Relaxed surfaces of La2PI2 (P-3m1)

Miller indices refer to the conventional cell with roughly a = 4.3 Å, c = 10.9 Å. A slab's termination, or an adsorbate's site, needn't be the most stable one. Unless it was free, the lattice is the bulk crystal's, which may come from another functional.

A (0001) slab (2 I, 2 La and 1 P atoms), relaxed in r2SCAN+rVV10:
5
Lattice="4.3212 0 0 -2.1606 3.7423 0 0 0 23.1299" pbc="T T F"
I 0 2.495 7.82
La 2.161 1.247 9.951
P 0 0 11.565
La 0 2.495 13.179
I 2.161 1.247 15.31

A (10-11) slab (10 I, 10 La and 5 P atoms), relaxed in r2SCAN+rVV10:
25
Lattice="4.3212 0 0 2.1606 11.538 0 0 0 36.9491" pbc="T T F"
I 2.161 7.78 7.465
La 4.321 8.084 9.809
I 4.321 5.23 11.213
P 2.161 9.1 11.471
La 4.321 10.133 13.197
La 2.161 6.744 13.287
I 4.321 0.343 14.912
I 2.161 3.909 14.893
P 4.321 7.863 14.952
La 2.161 9 16.64
La 4.321 5.55 16.785
I 4.321 2.724 18.465
P 2.161 6.683 18.475
I 4.321 10.642 18.485
La 4.321 7.816 20.164
La 2.161 4.366 20.309
I 2.161 1.485 22.037
P 4.321 5.502 21.997
I 2.161 9.457 22.056
La 2.161 6.622 23.662
La 4.321 3.233 23.752
P 2.161 4.265 25.478
I 4.321 8.135 25.736
La 4.321 5.281 27.14
I 2.161 5.586 29.484

A (01-11) slab (10 I, 10 La and 5 P atoms), relaxed in r2SCAN+rVV10:
25
Lattice="4.3212 0 0 -2.1606 11.538 0 0 0 32.0905" pbc="T T F"
I 2.161 7.72 7.009
La 0 9.612 8.451
P 2.161 11.469 9.053
La 2.161 1.825 9.754
I 0 4.281 9.975
I 0 8.327 11.333
La 2.161 10.79 11.957
P 2.161 1.173 12.549
La 0 3.107 13.157
I 2.161 5.537 13.591
I 2.161 9.586 14.975
La 2.161 0.494 15.423
P 0 2.428 16.045
La 2.161 4.361 16.668
I 0 6.808 17.115
I 0 10.856 18.5
La 0 1.748 18.934
P 2.161 3.682 19.541
La 0 5.603 20.133
I 2.161 8.066 20.758
I 0 0.574 22.116
La 2.161 3.03 22.336
P 0 4.924 23.037
La 2.161 6.781 23.64
I 0 8.673 25.081

A (01-13) slab (12 I, 12 La and 6 P atoms), relaxed in r2SCAN+rVV10:
30
Lattice="4.3212 0 0 -2.1606 15.6577 0 0 0 30.5752" pbc="T T F"
I 0 4.239 7.749
La 2.161 1.957 8.678
I 2.161 11.328 8.849
P 2.161 15.605 8.906
La 0 13.671 9.217
I 2.161 7.03 10.399
La 0 4.656 11.105
P 2.161 2.664 11.453
La 0 0.686 11.799
I 0 13.878 12.358
I 0 9.742 12.971
La 2.161 7.374 13.682
P 0 5.366 14.003
La 2.161 3.351 14.316
I 0 0.974 15.035
I 2.161 12.442 15.54
La 0 10.065 16.259
P 2.161 8.05 16.572
La 0 6.043 16.894
I 2.161 3.675 17.604
I 0 15.196 18.217
La 2.161 12.731 18.776
P 0 10.752 19.122
La 2.161 8.76 19.47
I 0 6.387 20.176
La 0 15.403 21.359
I 0 2.088 21.726
P 2.161 13.469 21.67
La 0 11.459 21.897
I 2.161 9.177 22.826

A (10-10) slab (8 I, 8 La and 4 P atoms), relaxed in r2SCAN+rVV10 with the first 10 atoms held:
20
Lattice="4.3212 0 0 0 10.9143 0 0 0 31.8565" pbc="T T F"
I 2.161 3.745 12.81
La 2.161 9.3 12.81
P 0 0 14.057
La 2.161 1.614 15.305
I 2.161 7.169 15.305
I 0 3.745 16.552
La 0 9.3 16.552
P 2.161 0 17.799
La 0 1.614 19.047
I 0 7.169 19.047
I 2.161 8.411 6.983
La 0 9.483 9.098
P 2.161 0.052 10.353
I 0 7.21 11.323
La 0 1.568 11.682
La 2.161 9.346 20.174
I 2.161 3.704 20.533
P 0 10.862 21.503
La 2.161 1.431 22.758
I 0 2.503 24.874

A (01-12) slab (10 I, 10 La and 5 P atoms), relaxed in r2SCAN+rVV10:
25
Lattice="4.3212 0 0 0 13.2341 0 0 0 28.2169" pbc="T T F"
I 2.161 6.858 7.158
I 2.161 2.244 7.771
La 0 9.085 7.985
P 2.161 11.042 8.061
La 0 13.056 8.229
I 0 4.454 10.873
La 2.161 11.189 11.041
La 2.161 1.994 11.146
I 0 8.659 11.106
P 0 13.199 11.094
I 2.161 6.621 13.944
La 0 0.09 14.046
P 2.161 2.116 14.108
La 0 4.143 14.17
I 2.161 10.846 14.273
La 2.161 2.239 17.07
P 0 4.268 17.123
I 0 8.807 17.111
La 2.161 6.278 17.176
I 0 13.012 17.344
La 0 4.411 19.988
P 2.161 6.425 20.156
La 0 8.382 20.231
I 2.161 1.989 20.446
I 2.161 10.609 21.058

A (03-32) slab (18 I, 18 La and 9 P atoms), relaxed in r2SCAN+rVV10 with the first 19 atoms held:
45
Lattice="4.3212 0 0 0 33.5874 0 0 0 28.5637" pbc="T T F"
La 2.161 10.456 12.209
I 0 27.154 12.231
La 0 2.686 12.706
I 2.161 19.575 12.684
P 0 12.308 13.066
I 2.161 5.041 13.447
La 0 21.93 13.425
La 2.161 14.159 13.922
I 0 31.049 13.9
P 2.161 23.781 14.282
La 2.161 33.404 14.642
I 0 16.514 14.663
I 2.161 8.935 15.116
La 0 25.633 15.138
P 0 1.668 15.498
La 0 11.29 15.858
I 2.161 27.988 15.879
I 0 20.409 16.332
La 2.161 3.519 16.354
I 2.161 8.275 6.776
I 0 19.356 8.343
La 0 9.829 8.573
P 2.161 11.559 9.449
I 2.161 30.827 9.577
La 2.161 21.151 9.905
La 0 13.337 10.406
P 0 22.957 10.644
I 2.161 15.747 10.941
La 0 32.634 11.125
I 0 8.087 11.244
La 2.161 24.752 11.596
P 2.161 0.87 11.84
P 2.161 13.106 16.724
La 2.161 22.811 16.968
I 0 5.888 17.32
La 0 14.929 17.439
I 2.161 31.816 17.622
P 0 24.606 17.92
La 0 0.639 18.158
La 2.161 26.412 18.659
I 2.161 16.736 18.987
P 2.161 2.417 19.115
La 0 4.147 19.99
I 0 28.207 20.221
I 2.161 5.701 21.788

A (02-21) slab (12 I, 12 La and 6 P atoms), relaxed in r2SCAN+rVV10 with the first 12 atoms held:
30
Lattice="4.3212 0 0 -2.1606 22.147 0 0 0 28.5135" pbc="T T F"
La 0 2.434 12.447
La 2.161 10.22 12.378
I 2.161 4.745 13.317
P 0 12.022 13.335
I 2.161 19.299 13.353
La 0 21.61 14.222
La 2.161 13.824 14.291
P 0 1.265 15.179
I 2.161 8.542 15.197
I 0 16.135 15.161
La 2.161 3.066 16.136
La 0 10.853 16.066
I 2.161 8.308 6.86
La 0 9.79 8.717
I 0 19.31 9.031
P 2.161 11.472 9.682
La 0 13.195 10.735
La 2.161 21.033 10.669
I 0 7.908 11.287
I 2.161 15.573 11.403
P 2.161 0.669 11.482
P 2.161 12.618 17.031
I 0 19.861 17.11
I 0 5.379 17.227
La 0 0.091 17.778
La 0 14.4 17.845
P 2.161 1.815 18.832
I 2.161 16.124 19.483
La 0 3.497 19.797
I 2.161 4.979 21.654
